Relaxed point defects in Sc7Ir8Cu15O30 (C2/m)

Each is one defect in a periodic cell, named by the atoms that it adds and removes. Nearby atoms may have rearranged, and its site needn't be the most stable one. Unless it was free, the lattice is the bulk crystal's, which may come from another functional.

One interstitial Ir atom (Cu30Ir17O60Sc14, charge +2, atomic moments summing to 1 μB), loosely relaxed in r2SCAN:
121
Lattice="0 9.4576 0 8.5267 4.7288 0.2219 2.9247 0 -18.0379" pbc="T T T"
O 9.443 7.764 -17.536
O 9.449 11.167 -17.538
O 9.463 4.737 -17.427
Cu 6.345 3.041 -17.135
Cu 6.344 6.404 -17.136
Cu 6.197 9.438 -16.992
O 2.871 4.731 -16.765
O 3.039 1.572 -16.686
O 3.044 7.893 -16.686
Sc 9.242 9.468 -16.476
Ir 9.517 6.297 -16.077
Ir 9.521 12.632 -16.075
O 7.479 3.109 -15.692
O 7.476 6.35 -15.692
O 7.366 9.45 -15.579
Cu 4.21 1.53 -15.294
Cu 4.219 7.9 -15.297
Cu 3.936 4.72 -15.247
O 9.496 4.735 -14.709
O 9.454 7.645 -14.534
O 9.475 11.309 -14.514
Sc 7.34 4.728 -14.338
Ir 7.425 7.855 -14.253
Ir 7.435 11.058 -14.259
Ir 10.172 9.473 -14
O 5.274 4.716 -13.941
O 5.391 7.901 -13.893
O 5.4 11.002 -13.905
Cu 10.623 4.734 -13.256
Cu 2.176 6.934 -13.328
Cu 10.677 7.269 -13.136
O 7.449 3.163 -12.913
O 7.453 6.289 -12.914
O 7.437 9.458 -12.892
Ir 5.404 3.137 -12.557
Ir 5.414 6.302 -12.557
Sc 5.389 9.459 -12.415
O 3.399 3.057 -12.132
O 3.419 6.372 -12.123
O 3.296 9.457 -12.08
Cu 8.82 9.47 -11.654
Cu 8.665 6.266 -11.536
Cu 8.668 12.634 -11.539
O 5.53 4.718 -11.246
O 5.42 7.792 -11.123
O 5.418 11.111 -11.113
Sc 3.488 4.712 -10.775
Ir 3.375 1.575 -10.721
Ir 3.377 7.871 -10.728
O 9.849 6.279 -10.154
O 9.959 9.455 -10.198
O 9.851 12.628 -10.154
Cu 6.661 4.716 -9.803
Cu 6.573 7.726 -9.701
Cu 6.577 11.179 -9.698
O 3.473 3.152 -9.375
O 3.485 6.293 -9.387
O 3.425 9.448 -9.391
Sc 9.901 7.877 -8.773
Sc 9.913 11.031 -8.775
Sc 9.886 4.725 -8.705
O 7.824 4.729 -8.402
O 7.835 7.908 -8.403
O 7.845 11.013 -8.404
Cu 4.756 3.018 -8.08
Cu 4.765 6.451 -8.09
Cu 4.579 9.436 -7.97
O 1.507 1.594 -7.608
O 1.383 4.727 -7.619
O 1.509 7.857 -7.608
Ir 7.978 6.315 -7.064
Ir 7.979 12.606 -7.062
Sc 7.838 9.462 -6.943
O 5.946 3.093 -6.69
O 5.946 6.373 -6.69
O 5.784 9.458 -6.6
Cu 2.679 1.63 -6.219
Cu 2.587 4.736 -6.22
Cu 2.685 7.84 -6.223
O 8.076 4.733 -5.723
O 8.01 7.806 -5.641
O 8.008 11.115 -5.636
Sc 5.977 4.733 -5.344
Ir 5.975 7.891 -5.276
Ir 5.974 11.03 -5.279
O 3.901 4.731 -4.921
O 3.936 7.867 -4.895
O 3.935 11.058 -4.895
Cu 0.744 0.011 -4.52
Cu 9.259 7.693 -4.313
Cu 9.234 11.225 -4.287
O 6.043 3.145 -3.935
O 6.042 6.316 -3.933
O 6.107 9.462 -3.907
Ir 4.007 6.301 -3.552
Ir 4.008 3.164 -3.549
Sc 4.037 9.462 -3.518
O 1.97 3.056 -3.19
O 1.969 6.404 -3.186
O 1.927 9.46 -3.081
Cu 7.464 9.458 -2.658
Cu 7.289 6.313 -2.598
Cu 7.295 12.588 -2.604
O 4.221 4.736 -2.225
O 4.027 7.825 -2.144
O 4.03 11.096 -2.141
Sc 2.168 4.728 -1.923
Ir 2.008 1.583 -1.748
Ir 2.005 7.878 -1.749
O 8.472 6.297 -1.214
O 8.62 9.46 -1.225
O 8.471 12.625 -1.214
Cu 5.403 4.752 -0.832
Cu 5.219 7.638 -0.773
Cu 5.221 11.285 -0.771
O 2.178 3.192 -0.42
O 2.181 6.267 -0.424
O 2.158 9.459 -0.397
Sc 0.13 3.135 -0.08
Sc 0.134 6.329 -0.083
Sc 0.094 9.461 -0.075

O in place of one Cu atom (Cu29Ir16O61Sc14, charge +1), loosely relaxed in r2SCAN:
120
Lattice="0 9.4576 0 8.5267 4.7288 0.2219 2.9247 0 -18.0379" pbc="T T T"
Sc 2.94 6.289 -18.034
O 6.445 9.29 -17.747
O 9.345 7.901 -17.466
O 9.452 4.735 -17.423
O 9.385 11.024 -17.437
Cu 6.302 3.059 -17.135
Cu 6.239 6.353 -17.071
O 3.012 1.563 -16.658
O 3.033 7.876 -16.656
O 2.886 4.707 -16.638
Ir 9.477 6.334 -16.096
Ir 9.498 12.603 -16.08
Sc 9.323 9.464 -16.037
O 7.459 3.079 -15.707
O 7.444 6.379 -15.687
O 7.343 9.453 -15.47
Cu 4.153 1.63 -15.237
Cu 4.062 4.728 -15.226
Cu 4.158 7.821 -15.231
O 9.548 4.753 -14.759
O 9.439 7.815 -14.656
O 9.469 11.097 -14.656
Sc 7.446 4.719 -14.374
Ir 7.428 7.886 -14.251
Ir 7.443 11.034 -14.267
O 5.371 4.732 -13.923
O 5.391 7.902 -13.883
O 5.401 11.036 -13.895
Cu 2.201 6.47 -13.549
Cu 10.702 4.762 -13.321
Cu 10.713 7.711 -13.34
O 7.497 3.174 -12.934
O 7.5 6.273 -12.934
O 7.493 9.466 -12.884
Ir 5.459 3.157 -12.557
Ir 5.463 6.314 -12.56
Sc 5.406 9.477 -12.454
O 3.419 3.093 -12.201
O 3.434 6.378 -12.194
O 3.318 9.464 -12.092
Cu 8.712 6.31 -11.567
Cu 8.803 9.48 -11.594
Cu 8.72 12.586 -11.579
O 5.592 4.74 -11.249
O 5.45 7.819 -11.129
O 5.451 11.117 -11.12
Ir 3.409 1.598 -10.759
Sc 3.524 4.731 -10.846
Ir 3.41 7.872 -10.759
O 9.885 6.3 -10.175
O 9.998 9.463 -10.2
O 9.884 12.613 -10.177
Cu 6.71 4.746 -9.795
Cu 6.609 7.758 -9.705
Cu 6.611 11.173 -9.7
O 3.527 3.182 -9.409
O 3.533 6.287 -9.41
O 3.494 9.464 -9.425
Sc 9.952 4.727 -8.775
Sc 9.967 7.88 -8.793
Sc 9.972 11.037 -8.787
O 7.888 4.73 -8.396
O 7.888 7.904 -8.409
O 7.891 11.012 -8.406
Cu 4.808 3.053 -8.111
Cu 4.811 6.426 -8.108
Cu 4.679 9.451 -8.027
O 1.546 1.58 -7.629
O 1.424 4.726 -7.62
O 1.548 7.877 -7.623
Ir 8.017 6.315 -7.062
Ir 8.016 12.602 -7.061
Sc 7.883 9.455 -6.958
O 5.977 3.092 -6.692
O 5.98 6.359 -6.689
O 5.828 9.443 -6.598
Cu 2.71 1.609 -6.232
Cu 2.608 4.729 -6.209
Cu 2.724 7.805 -6.233
O 8.094 4.731 -5.723
O 8.034 7.808 -5.628
O 8.031 11.104 -5.634
Sc 5.996 4.725 -5.33
Ir 5.997 7.872 -5.265
Ir 5.992 11.025 -5.277
O 3.918 4.727 -4.904
O 3.959 7.833 -4.886
O 3.953 11.045 -4.896
Cu 0.737 6.465 -4.507
Cu 0.761 9.468 -4.527
Cu 9.246 7.671 -4.261
O 6.038 3.136 -3.922
O 6.058 6.302 -3.909
O 6.105 9.452 -3.904
Ir 3.999 3.148 -3.539
Ir 4.021 6.284 -3.521
Sc 4.035 9.444 -3.516
O 1.975 6.345 -3.163
O 1.959 3.049 -3.138
O 1.937 9.434 -3.095
Cu 7.322 6.269 -2.579
Cu 7.403 9.467 -2.596
Cu 7.258 12.575 -2.551
O 4.171 4.709 -2.194
O 3.984 7.817 -2.14
O 4.041 11.081 -2.149
Sc 2.114 4.701 -1.813
Ir 1.974 7.85 -1.755
Ir 2.021 1.542 -1.735
O 8.485 6.273 -1.169
O 8.567 9.444 -1.174
O 8.445 12.599 -1.16
Cu 5.345 4.676 -0.785
Cu 5.22 11.184 -0.74
Cu 4.879 8.09 -0.478
O 2.213 9.405 -0.463
O 2.083 3.135 -0.386
O 2.092 6.265 -0.392
Sc 0.056 9.442 -0.002
Sc 8.509 7.868 0.214

O in place of one Cu atom (Cu29Ir16O61Sc14, charge -1), loosely relaxed in r2SCAN:
120
Lattice="0 9.4576 0 8.5267 4.7288 0.2219 2.9247 0 -18.0379" pbc="T T T"
Sc 2.96 3.174 -17.941
Sc 2.961 6.276 -17.945
O 9.438 4.729 -17.405
O 9.388 7.903 -17.43
O 9.392 11.01 -17.429
Cu 6.325 2.937 -17.113
Cu 6.327 6.525 -17.125
Cu 6.181 9.434 -16.995
O 2.877 4.726 -16.666
O 3.029 1.52 -16.643
O 6.21 4.732 -16.595
O 3.029 7.929 -16.641
Ir 9.491 6.329 -16.062
Ir 9.488 12.587 -16.063
Sc 9.452 9.455 -15.956
O 7.505 2.905 -15.681
O 7.506 6.562 -15.684
O 7.354 9.457 -15.589
Cu 4.157 1.435 -15.217
Cu 4.17 8.015 -15.224
Sc 7.092 4.735 -14.68
O 9.42 4.729 -14.741
O 9.466 7.821 -14.615
O 9.461 11.094 -14.617
Ir 7.43 7.925 -14.225
Ir 7.424 10.997 -14.231
O 5.385 7.893 -13.859
O 5.378 11.031 -13.857
O 5.261 4.732 -13.798
Cu 10.569 4.725 -13.274
Cu 10.633 7.645 -13.232
Cu 10.616 11.262 -13.222
O 7.411 3.199 -13.002
O 7.412 6.262 -12.997
O 7.446 9.465 -12.792
Ir 5.411 3.163 -12.511
Ir 5.41 6.301 -12.514
Sc 5.368 9.46 -12.43
O 3.355 3.063 -12.133
O 3.352 6.4 -12.136
O 3.254 9.459 -12.064
Cu 8.666 12.65 -11.658
Cu 8.659 6.252 -11.645
Cu 8.76 9.468 -11.52
O 5.583 4.735 -11.183
O 5.391 7.856 -11.067
O 5.397 11.065 -11.065
Sc 3.534 4.735 -10.872
Ir 3.363 1.581 -10.713
Ir 3.357 7.881 -10.713
O 9.81 6.32 -10.208
O 9.994 9.462 -10.167
O 9.805 12.597 -10.209
Cu 6.759 4.746 -9.792
Cu 6.584 7.789 -9.678
Cu 6.59 11.122 -9.677
O 3.524 3.185 -9.385
O 3.525 6.28 -9.383
O 3.5 9.459 -9.371
Sc 9.967 4.731 -8.858
Sc 9.974 7.874 -8.805
Sc 9.973 11.048 -8.801
O 7.914 4.737 -8.375
O 7.888 7.909 -8.397
O 7.891 11.012 -8.395
Cu 4.804 3.047 -8.089
Cu 4.803 6.434 -8.086
Cu 4.685 9.448 -7.989
O 1.54 1.562 -7.641
O 1.424 4.729 -7.614
O 1.541 7.904 -7.641
Ir 8.018 6.322 -7.046
Sc 7.899 9.458 -6.96
Ir 8.017 12.604 -7.049
O 5.975 3.095 -6.671
O 5.975 6.372 -6.667
O 5.842 9.456 -6.574
Cu 2.713 1.603 -6.239
Cu 2.605 4.715 -6.204
Cu 2.724 7.875 -6.249
O 8.088 4.734 -5.712
O 8.032 7.823 -5.612
O 8.033 11.101 -5.618
Sc 5.992 4.731 -5.32
Ir 5.997 11.034 -5.253
Ir 5.995 7.886 -5.248
O 3.911 4.718 -4.894
O 3.951 7.862 -4.881
O 3.951 11.05 -4.881
Cu 0.743 2.992 -4.488
Cu 0.737 6.462 -4.486
Cu 0.764 9.46 -4.535
O 6.058 3.146 -3.904
O 6.058 6.311 -3.902
O 6.107 9.462 -3.875
Ir 4.016 3.155 -3.516
Ir 4.017 6.292 -3.524
Sc 4.021 9.455 -3.483
O 1.983 6.356 -3.152
O 1.982 3.086 -3.144
O 1.928 9.454 -3.106
Cu 7.428 9.448 -2.577
Cu 7.305 12.564 -2.561
Cu 7.291 6.336 -2.546
O 4.178 4.728 -2.185
O 4.04 7.823 -2.116
O 4.038 11.08 -2.106
Sc 2.112 4.724 -1.78
Ir 1.995 1.568 -1.739
Ir 1.995 7.876 -1.748
O 8.471 6.331 -1.162
O 8.599 9.452 -1.161
O 8.473 12.576 -1.165
Cu 5.394 4.741 -0.815
Cu 5.194 7.758 -0.687
Cu 5.19 11.139 -0.677
O 2.112 3.11 -0.402
O 2.11 6.338 -0.408
O 2.112 9.446 -0.398
Sc 0.032 9.455 -0.042

O in place of one Cu atom (Cu29Ir16O61Sc14, charge -3), loosely relaxed in r2SCAN:
120
Lattice="0 9.4576 0 8.5267 4.7288 0.2219 2.9247 0 -18.0379" pbc="T T T"
Sc 2.959 3.167 -17.909
Sc 2.962 6.27 -17.914
O 9.416 4.727 -17.398
O 9.393 7.89 -17.441
O 9.396 11.016 -17.437
Cu 6.318 2.96 -17.144
Cu 6.323 6.515 -17.145
Cu 6.21 9.434 -17.059
O 2.84 4.721 -16.656
O 3.077 1.509 -16.643
O 3.08 7.929 -16.643
O 5.861 4.737 -16.359
Ir 9.522 6.327 -16.054
Ir 9.523 12.583 -16.054
Sc 9.394 9.452 -15.993
O 7.55 2.902 -15.709
O 7.55 6.559 -15.705
O 7.33 9.456 -15.568
Cu 4.22 1.488 -15.233
Cu 4.223 7.969 -15.235
Sc 6.971 4.73 -14.77
O 9.444 4.728 -14.74
O 9.494 7.829 -14.619
O 9.493 11.079 -14.619
Ir 7.46 7.903 -14.216
Ir 7.457 11.016 -14.221
O 5.403 7.856 -13.845
O 5.401 11.066 -13.845
O 5.201 4.729 -13.706
Cu 10.578 4.733 -13.269
Cu 10.668 7.641 -13.247
Cu 10.646 11.264 -13.229
O 7.408 3.225 -12.993
O 7.408 6.236 -12.989
O 7.458 9.463 -12.765
Ir 5.42 3.157 -12.468
Ir 5.42 6.304 -12.472
Sc 5.415 9.46 -12.489
O 3.355 3.047 -12.115
O 3.354 6.41 -12.114
O 3.271 9.459 -12.05
Cu 8.66 6.234 -11.655
Cu 8.673 12.698 -11.67
Cu 8.784 9.478 -11.519
O 5.591 4.732 -11.135
O 5.388 7.9 -11.049
O 5.39 11.016 -11.046
Sc 3.55 4.729 -10.884
Ir 3.365 1.575 -10.7
Ir 3.362 7.884 -10.701
O 9.804 6.328 -10.21
O 10.014 9.461 -10.164
O 9.803 12.594 -10.213
Cu 6.782 4.73 -9.775
Cu 6.586 7.85 -9.671
Cu 6.581 11.061 -9.664
O 3.541 3.187 -9.37
O 3.543 6.274 -9.373
O 3.517 9.457 -9.358
Sc 1.465 3.142 -9.032
Sc 1.465 6.323 -9.035
Sc 9.99 4.731 -8.88
O 7.944 4.732 -8.377
O 7.908 7.918 -8.407
O 7.909 11.004 -8.407
Cu 4.822 3.053 -8.073
Cu 4.826 6.425 -8.08
Cu 4.714 9.438 -7.996
O 1.559 7.905 -7.65
O 1.559 1.558 -7.649
O 1.43 4.733 -7.628
Ir 8.031 6.325 -7.061
Ir 8.031 12.598 -7.061
Sc 7.908 9.462 -6.97
O 5.998 3.111 -6.662
O 5.998 6.358 -6.664
O 5.857 9.456 -6.579
Cu 2.739 7.88 -6.25
Cu 2.731 1.593 -6.242
Cu 2.589 4.733 -6.21
O 8.058 4.733 -5.742
O 8.043 7.828 -5.635
O 8.043 11.097 -5.634
Sc 5.965 4.737 -5.272
Ir 6.005 7.889 -5.252
Ir 6.006 11.031 -5.257
O 3.903 4.724 -4.924
O 3.967 7.885 -4.883
O 3.967 11.033 -4.883
Cu 0.782 3.044 -4.538
Cu 0.772 6.417 -4.527
Cu 9.232 4.728 -4.337
O 6.069 3.134 -3.902
O 6.07 6.331 -3.894
O 6.076 9.462 -3.884
Ir 4.016 3.159 -3.537
Ir 4.017 6.294 -3.542
Sc 3.969 9.459 -3.415
O 1.99 3.134 -3.176
O 1.991 6.308 -3.177
O 1.892 9.451 -3.176
Cu 7.396 9.454 -2.57
Cu 7.273 6.376 -2.515
Cu 7.291 12.551 -2.539
O 4.158 4.729 -2.209
O 4.019 7.8 -2.133
O 4.023 11.11 -2.125
Ir 1.968 1.571 -1.801
Ir 1.964 7.872 -1.804
Sc 2.104 4.72 -1.714
O 8.461 6.324 -1.153
O 8.582 9.451 -1.16
O 8.459 12.575 -1.157
Cu 5.306 4.733 -0.763
Cu 5.135 7.738 -0.654
Cu 5.126 11.169 -0.637
O 2.089 9.449 -0.464
O 2.089 3.073 -0.437
O 2.095 6.37 -0.438
Sc 0.022 9.447 -0.013

O in place of one Cu atom (Cu29Ir16O61Sc14, charge -2, atomic moments summing to 1 μB), loosely relaxed in r2SCAN:
120
Lattice="0 9.4576 0 8.5267 4.7288 0.2219 2.9247 0 -18.0379" pbc="T T T"
Sc 2.948 3.169 -17.92
Sc 2.951 6.274 -17.925
O 9.414 4.728 -17.407
O 9.38 7.901 -17.432
O 9.386 11.01 -17.431
Cu 6.319 2.941 -17.13
Cu 6.318 6.527 -17.132
Cu 6.175 9.434 -17.019
O 2.855 4.723 -16.656
O 3.049 1.514 -16.637
O 3.054 7.927 -16.637
O 6.081 4.731 -16.501
Ir 9.501 6.328 -16.06
Ir 9.504 12.587 -16.061
Sc 9.415 9.454 -15.959
O 7.527 2.89 -15.7
O 7.523 6.571 -15.694
O 7.334 9.456 -15.58
Cu 4.196 1.451 -15.227
Cu 4.214 7.986 -15.236
Sc 7.067 4.728 -14.716
O 9.435 4.729 -14.742
O 9.492 7.82 -14.618
O 9.494 11.094 -14.619
Ir 7.457 7.916 -14.215
Ir 7.456 11.004 -14.222
O 5.408 7.873 -13.856
O 5.404 11.047 -13.858
O 5.252 4.73 -13.768
Cu 10.58 4.733 -13.27
Cu 10.671 7.635 -13.249
Cu 10.664 11.285 -13.242
O 7.426 3.215 -13.002
O 7.427 6.246 -12.997
O 7.462 9.465 -12.771
Ir 5.427 3.157 -12.498
Ir 5.428 6.303 -12.5
Sc 5.407 9.461 -12.466
O 3.368 3.055 -12.129
O 3.369 6.404 -12.13
O 3.274 9.46 -12.06
Cu 8.674 6.242 -11.653
Cu 8.692 12.683 -11.675
Cu 8.784 9.479 -11.518
O 5.594 4.731 -11.166
O 5.396 7.876 -11.064
O 5.399 11.042 -11.06
Sc 3.549 4.731 -10.88
Ir 3.372 1.58 -10.711
Ir 3.369 7.88 -10.713
O 9.815 6.325 -10.209
O 10.014 9.462 -10.165
O 9.812 12.596 -10.214
Cu 6.766 4.738 -9.781
Cu 6.582 7.821 -9.673
Cu 6.582 11.088 -9.667
O 3.537 3.186 -9.378
O 3.539 6.277 -9.381
O 3.51 9.457 -9.369
Sc 9.98 4.731 -8.872
Sc 9.986 7.872 -8.809
Sc 9.986 11.051 -8.809
O 7.93 4.735 -8.378
O 7.9 7.915 -8.405
O 7.903 11.007 -8.403
Cu 4.817 3.053 -8.08
Cu 4.819 6.427 -8.086
Cu 4.708 9.44 -8.001
O 1.55 1.56 -7.646
O 1.43 4.732 -7.621
O 1.551 7.905 -7.647
Ir 8.023 6.325 -7.056
Ir 8.023 12.6 -7.057
Sc 7.905 9.46 -6.966
O 5.987 3.104 -6.664
O 5.987 6.364 -6.664
O 5.85 9.456 -6.575
Cu 2.719 1.596 -6.24
Cu 2.6 4.725 -6.208
Cu 2.729 7.879 -6.248
O 8.064 4.734 -5.73
O 8.032 7.824 -5.623
O 8.032 11.099 -5.626
Sc 5.971 4.735 -5.294
Ir 5.995 11.033 -5.252
Ir 5.995 7.886 -5.247
O 3.9 4.723 -4.903
O 3.954 7.876 -4.877
O 3.953 11.04 -4.878
Cu 0.749 3.003 -4.507
Cu 0.743 6.452 -4.502
Cu 9.241 4.73 -4.322
O 6.053 3.142 -3.898
O 6.053 6.319 -3.892
O 6.074 9.462 -3.877
Ir 4.005 3.156 -3.523
Ir 4.005 6.295 -3.528
Sc 3.974 9.458 -3.443
O 1.974 3.11 -3.158
O 1.975 6.335 -3.161
O 1.893 9.454 -3.139
Cu 7.393 9.454 -2.57
Cu 7.264 6.335 -2.517
Cu 7.281 12.57 -2.537
O 4.148 4.728 -2.194
O 4.021 7.813 -2.116
O 4.024 11.096 -2.109
Ir 1.969 1.57 -1.767
Ir 1.967 7.876 -1.772
Sc 2.088 4.724 -1.744
O 8.456 6.325 -1.151
O 8.574 9.451 -1.156
O 8.456 12.578 -1.155
Cu 5.337 4.728 -0.793
Cu 5.17 7.758 -0.678
Cu 5.176 11.148 -0.675
O 2.088 3.094 -0.416
O 2.09 6.354 -0.419
O 2.09 9.449 -0.427
Sc 0.016 9.45 -0.018

O in place of one Sc atom (Cu30Ir16O61Sc13, charge +1, atomic moments summing to 1.9 μB), loosely relaxed in r2SCAN:
120
Lattice="0 9.4576 0 8.5267 4.7288 0.2219 2.9247 0 -18.0379" pbc="T T T"
O 9.388 7.879 -17.466
O 9.393 11.033 -17.464
O 9.41 4.731 -17.422
Cu 6.304 6.42 -17.153
Cu 6.293 3.053 -17.148
Cu 6.185 9.438 -17.063
O 3.037 1.582 -16.663
O 2.924 4.723 -16.689
O 3.038 7.871 -16.658
Ir 9.508 6.316 -16.092
Sc 9.4 9.454 -16.063
Ir 9.508 12.599 -16.092
O 7.459 3.1 -15.731
O 7.459 6.365 -15.726
O 7.333 9.457 -15.647
Cu 4.249 1.698 -15.296
Cu 4.148 4.716 -15.312
Cu 4.245 7.779 -15.288
O 9.624 4.73 -14.747
O 9.499 7.844 -14.69
O 9.504 11.07 -14.696
Sc 7.537 4.729 -14.402
Ir 7.455 7.893 -14.31
Ir 7.457 11.027 -14.318
O 5.443 4.723 -13.991
O 5.513 7.675 -13.996
O 5.513 11.231 -13.998
Cu 2.218 2.994 -13.584
Cu 2.213 6.461 -13.582
Cu 2.255 9.458 -13.528
O 7.775 9.459 -13.154
O 7.507 3.149 -12.957
O 7.497 6.316 -12.959
Ir 5.462 3.161 -12.582
Ir 5.457 6.286 -12.587
O 3.421 3.088 -12.218
O 3.417 6.356 -12.22
O 3.264 9.449 -12.013
Cu 8.722 6.293 -11.599
Cu 8.666 9.445 -11.567
Cu 8.746 12.644 -11.608
O 5.542 4.725 -11.225
O 5.339 7.537 -11.069
O 5.342 11.328 -11.093
Ir 3.417 1.57 -10.797
Sc 3.492 4.723 -10.838
Ir 3.421 7.877 -10.803
O 7.234 9.506 -10.376
O 9.88 6.277 -10.189
O 9.988 9.449 -10.221
O 9.891 12.631 -10.187
Cu 6.676 4.72 -9.796
Cu 6.602 7.843 -9.79
Cu 6.576 11.137 -9.765
O 3.468 3.147 -9.421
O 3.469 6.307 -9.423
O 3.474 9.451 -9.45
Sc 9.931 4.725 -8.755
Sc 9.899 7.88 -8.809
Sc 9.9 11.024 -8.812
O 7.858 4.728 -8.408
O 7.828 7.861 -8.382
O 7.824 11.061 -8.378
Cu 4.751 3.021 -8.119
Cu 4.759 6.439 -8.122
Cu 4.575 9.441 -7.993
O 1.502 1.59 -7.629
O 1.366 4.729 -7.641
O 1.497 7.861 -7.629
Ir 7.968 6.302 -7.06
Ir 7.966 12.615 -7.058
Sc 7.828 9.456 -6.959
O 5.923 3.101 -6.705
O 5.928 6.36 -6.702
O 5.769 9.456 -6.616
Cu 2.67 1.631 -6.231
Cu 2.535 4.732 -6.212
Cu 2.666 7.836 -6.23
O 8.041 4.729 -5.701
O 7.983 7.803 -5.646
O 7.983 11.114 -5.647
Sc 5.943 4.729 -5.32
Ir 5.946 7.889 -5.284
Ir 5.946 11.029 -5.288
O 3.861 4.724 -4.923
O 3.909 7.871 -4.892
O 3.911 11.043 -4.891
Cu 9.203 4.723 -4.263
Cu 9.229 7.697 -4.312
Cu 9.217 11.216 -4.298
O 6.016 3.132 -3.93
O 6.014 6.323 -3.931
O 6.056 9.462 -3.916
Ir 3.976 3.155 -3.545
Ir 3.976 6.297 -3.549
Sc 3.979 9.457 -3.475
O 1.939 3.071 -3.187
O 1.939 6.378 -3.187
O 1.883 9.453 -3.084
Cu 7.249 6.31 -2.577
Cu 7.379 9.473 -2.624
Cu 7.26 12.584 -2.583
O 4.163 4.729 -2.221
O 4.002 7.812 -2.133
O 4.004 11.098 -2.127
Sc 2.109 4.726 -1.875
Ir 1.965 1.581 -1.752
Ir 1.963 7.867 -1.752
O 8.433 6.281 -1.189
O 8.561 9.458 -1.213
O 8.433 12.623 -1.186
Cu 5.315 4.734 -0.797
Cu 5.199 7.731 -0.742
Cu 5.199 11.18 -0.735
O 2.099 3.18 -0.416
O 2.106 6.272 -0.415
O 2.084 9.451 -0.416
Sc 0.028 3.14 -0.052
Sc 0.033 6.31 -0.046
Sc 0.025 9.453 -0.004

O in place of one Sc atom (Cu30Ir16O61Sc13, charge -1, atomic moments summing to 2 μB), loosely relaxed in r2SCAN:
120
Lattice="0 9.4576 0 8.5267 4.7288 0.2219 2.9247 0 -18.0379" pbc="T T T"
O 9.399 4.727 -17.455
O 9.372 7.926 -17.464
O 9.378 10.987 -17.463
Cu 6.28 3 -17.138
Cu 6.288 6.43 -17.14
Cu 6.185 9.436 -17.056
O 3.031 1.554 -16.69
O 2.913 4.727 -16.652
O 3.034 7.899 -16.692
Ir 9.493 6.324 -16.124
Ir 9.494 12.59 -16.124
Sc 9.38 9.455 -15.987
O 7.458 3.095 -15.737
O 7.46 6.355 -15.733
O 7.322 9.451 -15.621
Cu 4.195 1.613 -15.279
Cu 4.215 7.838 -15.294
Cu 4.03 4.737 -15.189
O 9.488 4.729 -14.819
O 9.515 7.808 -14.662
O 9.517 11.104 -14.666
Sc 7.385 4.723 -14.369
Ir 7.462 7.862 -14.301
Ir 7.462 11.046 -14.305
O 5.315 4.729 -13.868
O 5.43 7.845 -13.915
O 5.429 11.072 -13.915
Cu 2.238 2.945 -13.522
Cu 2.242 6.525 -13.528
Cu 10.686 4.731 -13.441
O 7.5 3.171 -12.96
O 7.504 6.274 -12.962
O 7.544 9.456 -12.972
Ir 5.449 3.161 -12.493
Ir 5.451 6.299 -12.497
Sc 5.481 9.458 -12.54
O 3.396 9.461 -12.331
O 3.493 2.855 -12.198
O 3.495 6.596 -12.201
Cu 8.804 6.275 -11.68
Cu 8.807 12.632 -11.682
Cu 8.787 9.454 -11.631
O 5.648 4.733 -11.263
O 5.515 7.872 -11.129
O 5.513 11.044 -11.129
Ir 3.464 1.448 -10.814
Ir 3.463 8.009 -10.818
O 9.943 6.229 -10.262
O 9.944 12.686 -10.262
O 9.871 9.458 -10.212
Cu 6.673 7.818 -9.706
Cu 6.673 11.101 -9.71
Cu 6.067 4.727 -9.462
O 3.55 2.787 -9.391
O 3.561 6.652 -9.406
O 3.447 9.457 -9.325
Sc 1.574 3.192 -9.193
Sc 1.58 6.269 -9.193
Sc 9.842 4.731 -8.769
O 7.794 4.73 -8.42
O 7.984 7.875 -8.44
O 7.986 11.042 -8.444
Cu 4.81 2.769 -8.089
Cu 4.797 6.698 -8.08
Cu 4.672 9.456 -7.948
O 4.99 4.729 -7.819
O 1.508 1.587 -7.664
O 1.529 4.73 -7.714
O 1.506 7.873 -7.666
Ir 8.003 6.328 -7.067
Sc 8.02 9.46 -7.063
Ir 7.998 12.588 -7.069
O 6.01 2.834 -6.669
O 6.015 6.626 -6.671
O 5.938 9.456 -6.599
Cu 2.721 1.602 -6.295
Cu 2.721 7.864 -6.3
Cu 2.607 4.72 -6.232
Sc 5.827 4.731 -5.775
O 7.979 4.727 -5.722
O 8.045 7.861 -5.653
O 8.045 11.057 -5.653
Ir 6.016 7.948 -5.21
Ir 6.016 10.968 -5.214
O 3.895 4.723 -4.904
O 3.945 7.877 -4.916
O 3.947 11.032 -4.913
Cu 0.745 2.999 -4.542
Cu 9.118 4.718 -4.254
Cu 9.26 11.192 -4.309
O 5.996 3.19 -4.026
O 5.991 6.267 -4.021
O 6.022 9.461 -3.738
Ir 3.991 3.151 -3.556
Ir 3.987 6.298 -3.559
Sc 3.95 9.453 -3.496
O 1.942 3.077 -3.168
O 1.939 6.368 -3.167
O 1.842 9.45 -3.096
Cu 7.227 6.235 -2.653
Cu 7.248 12.684 -2.674
Cu 7.352 9.469 -2.502
O 4.157 4.726 -2.233
O 3.97 7.823 -2.125
O 3.973 11.08 -2.121
Ir 1.938 1.578 -1.754
Sc 2.11 4.722 -1.848
Ir 1.937 7.866 -1.753
O 8.389 6.315 -1.222
O 8.586 9.456 -1.166
O 8.389 12.597 -1.225
Cu 5.341 4.724 -0.846
Cu 5.145 7.779 -0.709
Cu 5.151 11.121 -0.707
O 2.088 3.161 -0.402
O 2.092 6.282 -0.403
O 2.076 9.451 -0.413
Sc 0.005 6.315 -0.021
Sc 8.537 14.184 0.145
Sc 8.528 7.868 0.205
